Relaxed structures from a DFT study of a vacancy of N in Si2N2O (Cmc21)

They can include metastable forms and reference structures, such as a clean host or a free molecule. Learned potentials proposed many of the starting structures, and made any amorphous part.

A periodic cell (N63O32Si64, net moment 1 μB), relaxed in DD-r2SCAN (31.1% exact exchange):
159
Lattice="-4.4162 -8.2106 -9.6588 4.4162 8.2106 -9.6588 13.2486 2.7369 0" pbc="T T T"
N 1.927 -0.688 -17.656
N 6.342 2.097 -17.63
N 11.214 2.057 -17.637
O 13.223 3.826 -17.139
Si 1.546 0.809 -16.903
O 8.731 1.127 -16.861
Si 11.65 3.55 -16.895
Si 10.318 0.821 -16.837
Si 7.129 0.865 -16.656
N 6.298 3.519 -15.266
N 2.453 -2.079 -15.247
N 1.934 0.67 -15.243
N 10.77 0.661 -15.194
N 2.498 3.405 -15.241
N 11.292 3.414 -15.228
O 4.437 1.559 -14.78
O 8.939 -1.331 -14.657
O -0.01 -1.129 -14.729
O 8.826 4.351 -14.736
Si 6.006 1.943 -14.65
Si 7.38 -0.954 -14.537
Si 10.47 -0.856 -14.455
Si 1.555 -0.829 -14.493
Si 2.873 1.897 -14.502
Si 11.68 1.918 -14.471
Si 7.268 4.699 -14.507
Si 10.388 4.663 -14.479
N 6.42 2.046 -12.961
N 6.917 -0.705 -12.89
N 2.479 -3.416 -12.829
N 6.334 -3.443 -12.825
N 1.931 -0.678 -12.832
N 10.821 -0.674 -12.799
N 2.5 2.049 -12.836
N 11.32 2.072 -12.809
N 6.897 4.813 -12.846
N 10.76 4.812 -12.811
N 15.204 7.525 -12.825
O 0.018 -4.36 -12.3
O 4.419 -1.594 -12.337
O 8.852 1.103 -12.339
O 4.436 3.822 -12.327
O 13.251 3.891 -12.319
O 8.827 6.623 -12.288
Si -1.542 -4.662 -12.051
Si 1.581 -4.658 -12.066
Si 2.856 -1.91 -12.087
Si 5.981 -1.922 -12.105
Si 1.565 0.826 -12.084
Si 7.28 0.801 -12.144
Si 10.416 0.822 -12.067
Si 2.866 3.549 -12.074
Si 6.012 3.53 -12.141
Si 11.688 3.576 -12.066
Si 7.26 6.305 -12.075
Si 10.393 6.315 -12.047
N 6.875 0.663 -10.476
N 6.383 3.385 -10.47
N -1.932 -4.801 -10.394
N 1.941 -4.788 -10.401
N 6.885 -4.808 -10.403
N 6.358 -2.065 -10.438
N 2.487 -2.043 -10.424
N 1.933 0.689 -10.419
N 10.77 0.685 -10.401
N 2.462 3.424 -10.41
N 11.319 3.43 -10.402
N 6.865 6.142 -10.419
N 10.76 6.183 -10.375
N 11.314 8.905 -10.388
N 15.163 8.877 -10.399
O 0.001 -6.61 -9.88
O 4.416 -3.861 -9.903
O 0.003 -1.129 -9.9
O 8.832 -1.127 -9.93
O 4.409 1.615 -9.912
O 8.833 4.352 -9.909
O 4.384 7.072 -9.851
O 13.213 7.085 -9.802
Si 5.98 -3.556 -9.666
Si 2.855 -3.54 -9.668
Si 1.566 -0.81 -9.667
Si 7.267 -0.821 -9.693
Si 10.391 -0.821 -9.66
Si 2.846 1.924 -9.661
Si 5.982 1.903 -9.697
Si 11.689 1.923 -9.656
Si 7.261 4.638 -9.686
Si 10.395 4.665 -9.655
Si 5.956 7.379 -9.656
Si -1.565 -6.307 -9.649
Si 1.566 -6.284 -9.63
Si 11.651 7.432 -9.578
Si 14.787 7.387 -9.632
Si 16.063 10.115 -9.632
N -1.954 -6.159 -7.99
N 2.476 -3.369 -8.013
N 6.351 -3.406 -8.001
N 6.909 -0.675 -8.022
N 10.737 -0.684 -7.992
N 1.941 -0.648 -8.005
N 6.352 2.047 -8.027
N 2.471 2.079 -7.998
N 11.318 2.056 -7.992
N 6.883 4.778 -8.02
N 10.765 4.797 -7.993
N 15.147 7.546 -7.96
N 11.225 7.596 -7.906
O -0.027 -4.301 -7.528
O 4.431 -1.575 -7.5
O 8.835 1.156 -7.486
O 4.415 3.877 -7.539
O 13.24 3.884 -7.475
O 8.805 6.576 -7.463
Si -1.576 -4.651 -7.253
Si 1.54 -4.593 -7.278
Si 2.866 -1.876 -7.257
Si 5.991 -1.903 -7.253
Si 7.275 0.822 -7.26
Si 5.969 3.543 -7.268
Si 7.241 6.274 -7.252
Si 1.557 0.845 -7.244
Si 10.393 0.822 -7.243
Si 2.859 3.576 -7.244
Si 11.68 3.557 -7.24
Si 10.367 6.282 -7.228
N 6.358 -2.054 -5.585
N 2.509 -2.007 -5.591
N 1.926 0.705 -5.58
N 6.913 0.672 -5.592
N 10.772 0.663 -5.581
N 2.579 3.42 -5.568
N 6.326 3.399 -5.596
N 11.301 3.39 -5.579
N 10.756 6.097 -5.577
O 8.841 -1.152 -5.051
O 0.007 -1.138 -5.075
O 8.806 4.303 -5.075
O 4.434 1.537 -5.039
Si 1.565 -0.799 -4.834
Si 7.277 -0.824 -4.824
Si 10.407 -0.837 -4.827
Si 2.881 1.906 -4.82
Si 5.991 1.897 -4.827
Si 11.69 1.896 -4.827
Si 7.244 4.634 -4.837
Si 10.367 4.604 -4.823
N 1.931 -0.667 -3.169
N 6.894 -0.672 -3.159
N 11.323 2.042 -3.16
N 2.485 2.06 -3.159
N 6.378 2.059 -3.166
O 8.84 1.119 -2.646
O 13.242 3.878 -2.643
Si 1.559 0.829 -2.41
Si 7.276 0.82 -2.396
Si 10.402 0.808 -2.409
Si 11.682 3.545 -2.406
N 1.927 0.671 -0.746

A periodic cell (N63O32Si64, charge -1), relaxed in DD-r2SCAN (31.1% exact exchange):
159
Lattice="-4.4162 -8.2106 -9.6588 4.4162 8.2106 -9.6588 13.2486 2.7369 0" pbc="T T T"
N 1.919 -0.689 -17.648
N 11.216 2.049 -17.633
N 6.357 2.068 -17.58
O 13.215 3.826 -17.132
Si 1.54 0.81 -16.895
O 8.73 1.149 -16.863
Si 11.64 3.547 -16.9
Si 10.297 0.818 -16.827
Si 7.166 0.751 -16.438
N 2.441 -2.085 -15.242
N 10.752 0.638 -15.182
N 1.918 0.669 -15.233
N 2.478 3.406 -15.244
N 11.27 3.405 -15.233
N 6.229 3.591 -15.247
O -0.023 -1.131 -14.725
Si 7.459 -0.932 -14.671
O 4.409 1.594 -14.749
Si 5.999 1.977 -14.674
O 8.805 4.358 -14.732
O 8.993 -1.497 -14.564
Si 1.544 -0.832 -14.487
Si 2.857 1.905 -14.494
Si 11.66 1.905 -14.474
Si 7.243 4.718 -14.506
Si 10.37 4.66 -14.485
Si 10.474 -0.891 -14.439
N 6.919 -0.685 -12.97
N 6.412 2.076 -12.959
N 2.483 -3.421 -12.823
N 6.338 -3.446 -12.836
N 1.928 -0.682 -12.827
N 10.852 -0.669 -12.789
N 2.476 2.057 -12.828
N 11.31 2.072 -12.812
N 6.887 4.832 -12.838
N 10.754 4.812 -12.818
N 15.195 7.526 -12.824
O 0.034 -4.37 -12.281
O 4.428 -1.596 -12.346
O 8.851 1.098 -12.346
O 4.424 3.837 -12.311
O 13.243 3.882 -12.317
O 8.827 6.63 -12.283
Si 6.009 -1.898 -12.158
Si 7.266 0.801 -12.193
Si 2.868 -1.913 -12.086
Si 1.558 0.824 -12.08
Si 10.41 0.817 -12.069
Si 6.004 3.539 -12.142
Si 2.857 3.552 -12.068
Si 11.678 3.573 -12.072
Si 7.259 6.315 -12.069
Si -1.527 -4.66 -12.039
Si 1.596 -4.669 -12.047
Si 10.393 6.315 -12.046
N 6.374 -2.059 -10.473
N 6.871 0.665 -10.505
N 6.372 3.396 -10.466
N -1.924 -4.804 -10.385
N 1.958 -4.801 -10.385
N 6.882 -4.81 -10.408
N 2.49 -2.044 -10.421
N 1.931 0.689 -10.416
N 10.77 0.683 -10.401
N 2.453 3.426 -10.404
N 11.311 3.423 -10.409
N 6.865 6.152 -10.413
N 10.767 6.177 -10.381
N 11.31 8.902 -10.385
N 15.165 8.875 -10.396
O 0.016 -6.607 -9.862
O 4.421 -3.843 -9.906
O 0.004 -1.128 -9.903
O 8.836 -1.123 -9.934
O 4.406 1.617 -9.912
O 8.826 4.354 -9.923
O 4.384 7.081 -9.85
O 13.206 7.088 -9.796
Si 2.858 -3.544 -9.657
Si 5.986 -3.542 -9.688
Si 1.568 -0.812 -9.666
Si 7.267 -0.814 -9.718
Si 10.394 -0.823 -9.66
Si 2.844 1.927 -9.659
Si 5.984 1.903 -9.714
Si 11.688 1.92 -9.66
Si 7.257 4.642 -9.687
Si 10.39 4.663 -9.663
Si -1.548 -6.308 -9.636
Si 1.59 -6.295 -9.567
Si 5.956 7.387 -9.65
Si 11.639 7.438 -9.557
Si 14.777 7.388 -9.623
Si 16.059 10.115 -9.629
N -1.959 -6.162 -7.982
N 2.474 -3.368 -8.006
N 6.356 -3.402 -8.017
N 6.909 -0.674 -8.04
N 10.734 -0.689 -7.991
N 1.941 -0.645 -8.003
N 6.357 2.043 -8.039
N 11.324 2.046 -7.996
N 2.471 2.08 -7.995
N 6.88 4.776 -8.02
N 10.75 4.774 -8.003
N 15.147 7.544 -7.954
N 11.197 7.583 -7.914
O 4.421 3.871 -7.561
O -0.03 -4.302 -7.545
O 4.431 -1.573 -7.511
O 8.837 1.153 -7.486
O 13.236 3.881 -7.479
O 8.795 6.554 -7.46
Si -1.571 -4.653 -7.251
Si 1.544 -4.618 -7.274
Si 2.866 -1.877 -7.255
Si 5.991 -1.903 -7.267
Si 7.275 0.818 -7.27
Si 5.972 3.536 -7.276
Si 1.553 0.849 -7.243
Si 10.396 0.817 -7.245
Si 2.867 3.579 -7.243
Si 11.674 3.552 -7.244
Si 7.236 6.269 -7.247
Si 10.366 6.269 -7.234
N 6.353 -2.059 -5.595
N 2.53 -1.974 -5.584
N 1.919 0.721 -5.577
N 6.911 0.668 -5.601
N 10.773 0.659 -5.582
N 2.631 3.425 -5.563
N 6.322 3.394 -5.6
N 11.296 3.373 -5.586
N 10.771 6.068 -5.597
O 8.833 -1.15 -5.051
O 0.012 -1.138 -5.068
O 8.803 4.292 -5.072
O 4.44 1.513 -5.026
Si 1.569 -0.785 -4.831
Si 7.269 -0.827 -4.827
Si 10.399 -0.837 -4.827
Si 2.892 1.908 -4.816
Si 5.995 1.892 -4.826
Si 11.692 1.891 -4.827
Si 7.245 4.628 -4.833
Si 10.372 4.604 -4.836
N 1.935 -0.653 -3.165
N 6.89 -0.672 -3.163
N 11.324 2.04 -3.16
N 2.493 2.065 -3.154
N 6.388 2.058 -3.168
O 8.838 1.117 -2.64
O 13.245 3.878 -2.632
Si 1.563 0.839 -2.403
Si 7.272 0.817 -2.384
Si 10.401 0.809 -2.405
Si 11.681 3.548 -2.412
N 1.935 0.676 -0.739

A periodic cell (N63O32Si64, charge +1), relaxed in r2SCAN:
159
Lattice="-4.4423 -8.2515 -9.7119 4.4423 8.2515 -9.7119 13.327 2.7505 0" pbc="T T T"
N 6.386 2.081 -17.752
N 1.931 -0.679 -17.748
N 11.386 2.05 -17.749
O 8.878 1.141 -17.255
O 13.321 3.905 -17.245
Si 1.566 0.831 -16.991
Si 7.301 0.831 -16.998
Si 10.442 0.83 -16.991
Si 11.754 3.57 -16.994
N 2.503 -2.063 -15.314
N 1.93 0.686 -15.313
N 6.944 0.688 -15.322
N 10.826 0.668 -15.326
N 2.51 3.434 -15.315
N 6.377 3.439 -15.321
N 11.381 3.422 -15.321
O -0.002 -1.171 -14.811
O 8.872 -1.172 -14.833
O 4.439 1.586 -14.812
O 8.883 4.341 -14.819
Si 1.566 -0.827 -14.559
Si 7.3 -0.827 -14.571
Si 10.431 -0.832 -14.568
Si 2.87 1.921 -14.564
Si 6.009 1.925 -14.569
Si 11.755 1.915 -14.565
Si 7.315 4.669 -14.565
Si 10.455 4.668 -14.568
N 2.504 -3.43 -12.893
N 6.379 -3.435 -12.896
N 1.934 -0.677 -12.879
N 6.944 -0.684 -12.895
N 10.818 -0.688 -12.902
N 2.501 2.067 -12.882
N 6.374 2.07 -12.893
N 11.38 2.064 -12.893
N 6.934 4.819 -12.892
N 10.817 4.816 -12.893
N 15.263 7.564 -12.88
O -0.003 -4.338 -12.398
O 4.444 -1.584 -12.394
O 8.875 1.156 -12.368
O 4.431 3.908 -12.356
O 13.317 3.914 -12.378
O 8.879 6.662 -12.4
Si -1.571 -4.669 -12.137
Si 1.569 -4.668 -12.141
Si 2.877 -1.919 -12.144
Si 6.013 -1.924 -12.141
Si 1.558 0.837 -12.138
Si 7.3 0.828 -12.138
Si 10.449 0.827 -12.136
Si 2.863 3.574 -12.128
Si 6.006 3.577 -12.134
Si 11.744 3.578 -12.139
Si 7.311 6.332 -12.142
Si 10.448 6.33 -12.143
N -1.945 -4.82 -10.467
N 1.933 -4.809 -10.466
N 6.945 -4.822 -10.467
N 2.516 -2.061 -10.466
N 6.382 -2.074 -10.465
N 6.898 0.672 -10.469
N 10.835 0.682 -10.465
N 6.354 3.42 -10.454
N 11.378 3.432 -10.463
N 6.935 6.181 -10.469
N 10.802 6.183 -10.466
N 11.382 8.94 -10.466
N 15.261 8.934 -10.467
N 1.924 0.697 -10.443
N 2.478 3.422 -10.433
O -0.003 -6.658 -9.959
O 4.442 -3.917 -9.959
O 0.009 -1.16 -9.951
O 8.884 -1.137 -9.974
O 4.439 7.085 -9.963
O 13.304 7.089 -9.961
O 8.864 4.33 -9.938
O 4.402 1.579 -9.754
Si -1.574 -6.33 -9.709
Si 1.566 -6.322 -9.713
Si 2.874 -3.578 -9.714
Si 6.013 -3.584 -9.711
Si 1.577 -0.837 -9.722
Si 7.311 -0.833 -9.713
Si 10.457 -0.827 -9.709
Si 2.831 1.925 -9.666
Si 6.011 1.913 -9.679
Si 11.761 1.923 -9.713
Si 7.291 4.669 -9.709
Si 10.438 4.67 -9.712
Si 6.009 7.424 -9.712
Si 11.729 7.425 -9.714
Si 14.865 7.435 -9.727
Si 16.199 10.172 -9.714
N -1.943 -6.183 -8.034
N 2.497 -3.413 -8.04
N 6.38 -3.443 -8.036
N 6.971 -0.69 -8.032
N 10.835 -0.68 -8.037
N 1.985 -0.645 -8.049
N 6.439 2.059 -8.027
N 11.43 2.075 -8.029
N 6.891 4.825 -8.038
N 10.827 4.823 -8.041
N 15.244 7.542 -8.046
N 11.365 7.574 -8.039
O 4.419 3.737 -7.582
O 13.36 3.99 -7.574
O 0.001 -4.335 -7.536
O 4.465 -1.578 -7.538
O 8.92 1.165 -7.525
O 8.867 6.635 -7.548
Si -1.567 -4.673 -7.281
Si 1.569 -4.663 -7.284
Si 2.905 -1.92 -7.28
Si 6.035 -1.926 -7.281
Si 1.566 0.83 -7.296
Si 7.356 0.816 -7.273
Si 10.488 0.831 -7.278
Si 6.032 3.548 -7.28
Si 2.853 3.597 -7.287
Si 11.77 3.6 -7.292
Si 7.296 6.331 -7.281
Si 10.439 6.331 -7.286
N 2.518 -2.063 -5.614
N 6.393 -2.072 -5.606
N 1.977 0.695 -5.643
N 6.965 0.682 -5.603
N 10.85 0.683 -5.603
N 2.483 3.411 -5.638
N 6.371 3.44 -5.606
N 11.414 3.449 -5.616
N 10.808 6.189 -5.612
O 8.896 -1.157 -5.102
O 0.019 -1.127 -5.133
O 4.456 1.594 -5.12
O 8.885 4.327 -5.112
Si 1.589 -0.828 -4.867
Si 10.465 -0.828 -4.851
Si 6.03 1.919 -4.853
Si 11.772 1.932 -4.86
Si 7.318 4.676 -4.855
Si 10.454 4.674 -4.86
Si 7.325 -0.834 -4.848
Si 2.895 1.919 -4.848
N 1.947 -0.672 -3.196
N 6.948 -0.684 -3.176
N 2.505 2.07 -3.189
N 6.383 2.07 -3.18
N 11.401 2.067 -3.185
O 8.886 1.167 -2.679
O 13.329 3.919 -2.683
Si 1.569 0.833 -2.428
Si 7.315 0.83 -2.426
Si 10.455 0.835 -2.434
Si 11.759 3.582 -2.429
N 1.939 0.682 -0.756

A periodic cell (N63O32Si64, net moment 1 μB), relaxed in r2SCAN:
159
Lattice="-4.4423 -8.2515 -9.7119 4.4423 8.2515 -9.7119 13.327 2.7505 0" pbc="T T T"
N 1.929 -0.693 -17.748
N 6.374 2.096 -17.714
N 11.289 2.066 -17.733
O 13.301 3.864 -17.242
Si 1.553 0.816 -16.993
O 8.785 1.148 -16.963
Si 11.721 3.571 -16.989
Si 10.382 0.826 -16.929
Si 7.179 0.853 -16.734
N 2.477 -2.087 -15.326
N 1.937 0.675 -15.322
N 10.83 0.665 -15.276
N 2.519 3.425 -15.322
N 11.367 3.432 -15.31
N 6.325 3.542 -15.341
O 4.46 1.552 -14.865
O 8.989 -1.347 -14.752
O -0.009 -1.153 -14.819
O 8.877 4.354 -14.825
Si 6.034 1.958 -14.718
Si 7.42 -0.946 -14.634
Si 1.563 -0.835 -14.57
Si 2.888 1.906 -14.579
Si 11.752 1.925 -14.551
Si 7.314 4.722 -14.583
Si 10.448 4.684 -14.559
Si 10.528 -0.861 -14.535
N 6.961 -0.701 -12.969
N 6.447 2.061 -13.02
N 6.367 -3.458 -12.895
N 2.503 -3.437 -12.894
N 1.934 -0.685 -12.898
N 10.875 -0.681 -12.867
N 2.52 2.058 -12.902
N 11.396 2.079 -12.877
N 6.946 4.837 -12.911
N 10.816 4.833 -12.88
N 15.284 7.561 -12.892
O 0.018 -4.361 -12.373
O 4.445 -1.584 -12.415
O 8.904 1.128 -12.417
O 4.46 3.864 -12.402
O 13.329 3.927 -12.395
O 8.88 6.675 -12.365
Si 2.875 -1.919 -12.151
Si 6.016 -1.926 -12.176
Si 7.324 0.81 -12.211
Si 6.043 3.556 -12.201
Si -1.549 -4.683 -12.115
Si 1.588 -4.681 -12.128
Si 1.572 0.831 -12.148
Si 10.475 0.827 -12.133
Si 2.883 3.57 -12.139
Si 11.759 3.594 -12.133
Si 7.306 6.341 -12.138
Si 10.453 6.347 -12.114
N 1.946 -4.814 -10.451
N 6.934 -4.829 -10.459
N 2.509 -2.053 -10.476
N 6.39 -2.071 -10.497
N 1.936 0.693 -10.472
N 6.926 0.67 -10.531
N 10.826 0.689 -10.456
N 2.486 3.443 -10.463
N 6.409 3.407 -10.52
N 11.393 3.446 -10.458
N 6.915 6.177 -10.471
N 15.245 8.925 -10.453
N -1.934 -4.824 -10.448
N 10.818 6.212 -10.432
N 11.39 8.95 -10.441
O 4.443 -3.897 -9.967
O 0.003 -1.154 -9.964
O 8.885 -1.151 -9.992
O 4.435 1.604 -9.975
O 8.884 4.354 -9.974
O 0.003 -6.663 -9.939
O 4.411 7.09 -9.916
O 13.294 7.1 -9.868
Si -1.571 -6.34 -9.699
Si 1.576 -6.322 -9.674
Si 2.875 -3.562 -9.718
Si 6.014 -3.572 -9.722
Si 1.573 -0.817 -9.718
Si 7.313 -0.826 -9.746
Si 10.452 -0.828 -9.712
Si 2.865 1.931 -9.712
Si 6.015 1.911 -9.749
Si 11.76 1.929 -9.709
Si 7.306 4.661 -9.736
Si 10.454 4.684 -9.709
Si 5.99 7.416 -9.707
Si 14.874 7.422 -9.684
Si 16.16 10.164 -9.686
Si 11.724 7.463 -9.633
N 2.5 -3.392 -8.051
N 6.957 -0.679 -8.064
N 6.382 2.055 -8.067
N 6.931 4.8 -8.059
N -1.958 -6.192 -8.029
N 6.381 -3.423 -8.045
N 1.944 -0.656 -8.045
N 10.795 -0.69 -8.033
N 2.494 2.086 -8.039
N 11.394 2.062 -8.034
N 10.819 4.814 -8.036
N 11.301 7.624 -7.953
N 15.232 7.581 -8.003
O -0.025 -4.308 -7.576
O 4.441 3.913 -7.586
O 4.456 -1.566 -7.55
O 8.888 1.178 -7.536
O 13.318 3.921 -7.527
O 8.856 6.626 -7.517
Si -1.582 -4.673 -7.29
Si 1.55 -4.619 -7.314
Si 2.885 -1.886 -7.295
Si 6.024 -1.911 -7.293
Si 1.564 0.849 -7.283
Si 7.32 0.828 -7.298
Si 10.454 0.827 -7.282
Si 2.878 3.594 -7.283
Si 6.003 3.562 -7.306
Si 11.751 3.575 -7.28
Si 7.286 6.307 -7.29
Si 10.425 6.311 -7.272
N 6.387 -2.063 -5.614
N 2.532 -2.014 -5.616
N 1.929 0.71 -5.607
N 6.961 0.678 -5.619
N 10.828 0.669 -5.609
N 2.599 3.439 -5.595
N 6.356 3.418 -5.623
N 11.377 3.41 -5.608
N 10.811 6.131 -5.61
O 0.007 -1.162 -5.111
O 8.893 -1.175 -5.089
O 4.459 1.529 -5.077
O 8.859 4.307 -5.11
Si 1.572 -0.805 -4.859
Si 10.466 -0.842 -4.853
Si 6.023 1.904 -4.852
Si 11.761 1.905 -4.853
Si 10.428 4.628 -4.85
Si 7.29 4.655 -4.861
Si 7.322 -0.83 -4.85
Si 2.899 1.914 -4.845
N 1.935 -0.671 -3.183
N 6.944 -0.678 -3.174
N 2.509 2.069 -3.173
N 6.405 2.067 -3.179
N 11.397 2.052 -3.175
O 8.891 1.145 -2.669
O 13.321 3.917 -2.667
Si 1.567 0.836 -2.422
Si 7.32 0.826 -2.407
Si 10.461 0.815 -2.421
Si 11.754 3.567 -2.42
N 1.932 0.677 -0.746

A periodic cell (N63O32Si64, charge -1), relaxed in r2SCAN:
159
Lattice="-4.4423 -8.2515 -9.7119 4.4423 8.2515 -9.7119 13.327 2.7505 0" pbc="T T T"
N 1.923 -0.695 -17.741
N 6.386 2.077 -17.673
N 11.289 2.057 -17.727
O 13.293 3.862 -17.235
Si 1.548 0.816 -16.986
O 8.781 1.172 -16.962
Si 11.711 3.566 -16.992
Si 10.357 0.823 -16.918
Si 7.211 0.755 -16.525
N 2.464 -2.093 -15.322
N 10.81 0.642 -15.262
N 1.922 0.675 -15.314
N 2.501 3.425 -15.324
N 11.344 3.422 -15.314
N 6.258 3.612 -15.327
O -0.022 -1.154 -14.815
Si 7.507 -0.935 -14.752
O 4.436 1.583 -14.84
Si 6.034 1.984 -14.753
O 8.857 4.362 -14.822
O 9.048 -1.524 -14.653
Si 1.552 -0.838 -14.566
Si 2.876 1.912 -14.572
Si 11.732 1.912 -14.552
Si 7.288 4.74 -14.584
Si 10.429 4.681 -14.564
Si 10.533 -0.899 -14.518
N 6.968 -0.69 -13.037
N 6.441 2.085 -13.025
N 6.369 -3.464 -12.904
N 2.506 -3.44 -12.89
N 1.932 -0.687 -12.894
N 10.906 -0.676 -12.857
N 2.499 2.065 -12.895
N 11.386 2.079 -12.879
N 10.81 4.833 -12.886
N 6.936 4.854 -12.906
N 15.276 7.561 -12.891
O 0.033 -4.371 -12.357
O 4.454 -1.587 -12.423
O 8.903 1.123 -12.422
O 4.449 3.876 -12.387
O 13.321 3.92 -12.394
O 8.88 6.68 -12.36
Si 7.311 0.807 -12.257
Si 2.886 -1.921 -12.151
Si 6.043 -1.905 -12.223
Si 6.038 3.56 -12.206
Si -1.535 -4.682 -12.104
Si 1.603 -4.69 -12.112
Si 1.565 0.83 -12.145
Si 10.47 0.823 -12.134
Si 2.876 3.572 -12.133
Si 11.749 3.591 -12.138
Si 7.304 6.349 -12.135
Si 10.453 6.347 -12.111
N 6.92 0.671 -10.558
N 6.93 -4.832 -10.462
N 2.513 -2.052 -10.476
N 6.403 -2.067 -10.527
N 1.934 0.695 -10.47
N 10.825 0.687 -10.455
N 2.475 3.444 -10.458
N 6.401 3.416 -10.519
N 11.386 3.441 -10.464
N 6.914 6.184 -10.467
N 15.247 8.922 -10.451
N -1.928 -4.826 -10.439
N 1.961 -4.823 -10.44
N 10.823 6.208 -10.435
N 11.386 8.949 -10.438
O 4.447 -3.882 -9.969
O 0.004 -1.152 -9.966
O 8.888 -1.147 -9.997
O 4.432 1.607 -9.975
O 8.878 4.357 -9.986
O 0.016 -6.657 -9.926
O 4.41 7.099 -9.913
O 13.285 7.105 -9.86
Si 7.312 -0.82 -9.769
Si 6.018 1.911 -9.765
Si -1.555 -6.341 -9.688
Si 2.876 -3.563 -9.709
Si 6.019 -3.561 -9.74
Si 1.576 -0.818 -9.718
Si 10.454 -0.83 -9.712
Si 2.862 1.934 -9.711
Si 11.759 1.927 -9.712
Si 7.302 4.664 -9.738
Si 10.45 4.683 -9.715
Si 5.989 7.422 -9.702
Si 14.863 7.422 -9.675
Si 16.156 10.164 -9.681
Si 1.597 -6.327 -9.619
Si 11.71 7.472 -9.609
N 6.385 -3.421 -8.058
N 6.958 -0.68 -8.08
N 6.386 2.051 -8.079
N 6.93 4.798 -8.061
N -1.963 -6.195 -8.023
N 2.496 -3.387 -8.047
N 1.944 -0.65 -8.044
N 10.789 -0.695 -8.032
N 2.494 2.088 -8.036
N 11.399 2.053 -8.036
N 10.805 4.795 -8.044
N 11.273 7.618 -7.955
N 15.23 7.579 -7.995
O -0.031 -4.304 -7.594
O 4.458 -1.563 -7.561
O 4.447 3.909 -7.611
O 8.889 1.178 -7.536
O 13.314 3.919 -7.529
O 8.848 6.606 -7.51
Si -1.578 -4.674 -7.289
Si 1.551 -4.639 -7.313
Si 2.885 -1.884 -7.294
Si 6.024 -1.911 -7.305
Si 7.32 0.824 -7.308
Si 10.455 0.823 -7.284
Si 1.561 0.855 -7.281
Si 2.887 3.598 -7.282
Si 6.005 3.556 -7.314
Si 11.745 3.571 -7.283
Si 7.281 6.303 -7.285
Si 10.427 6.301 -7.274
N 6.383 -2.067 -5.622
N 2.553 -1.981 -5.611
N 1.923 0.726 -5.604
N 6.96 0.673 -5.628
N 10.828 0.665 -5.609
N 2.655 3.444 -5.59
N 6.352 3.413 -5.627
N 11.371 3.394 -5.613
N 10.827 6.103 -5.625
O 0.012 -1.161 -5.105
O 8.885 -1.174 -5.088
O 4.467 1.503 -5.064
O 8.856 4.297 -5.108
Si 1.576 -0.791 -4.856
Si 7.314 -0.833 -4.852
Si 10.459 -0.843 -4.852
Si 6.028 1.9 -4.851
Si 11.763 1.9 -4.853
Si 7.29 4.65 -4.858
Si 10.433 4.627 -4.861
Si 2.911 1.915 -4.842
N 1.938 -0.659 -3.179
N 6.94 -0.678 -3.177
N 11.399 2.048 -3.175
N 2.516 2.073 -3.168
N 6.416 2.066 -3.182
O 8.89 1.142 -2.664
O 13.323 3.915 -2.655
Si 1.571 0.845 -2.415
Si 7.317 0.823 -2.396
Si 10.46 0.815 -2.418
Si 11.752 3.568 -2.424
N 1.939 0.681 -0.74
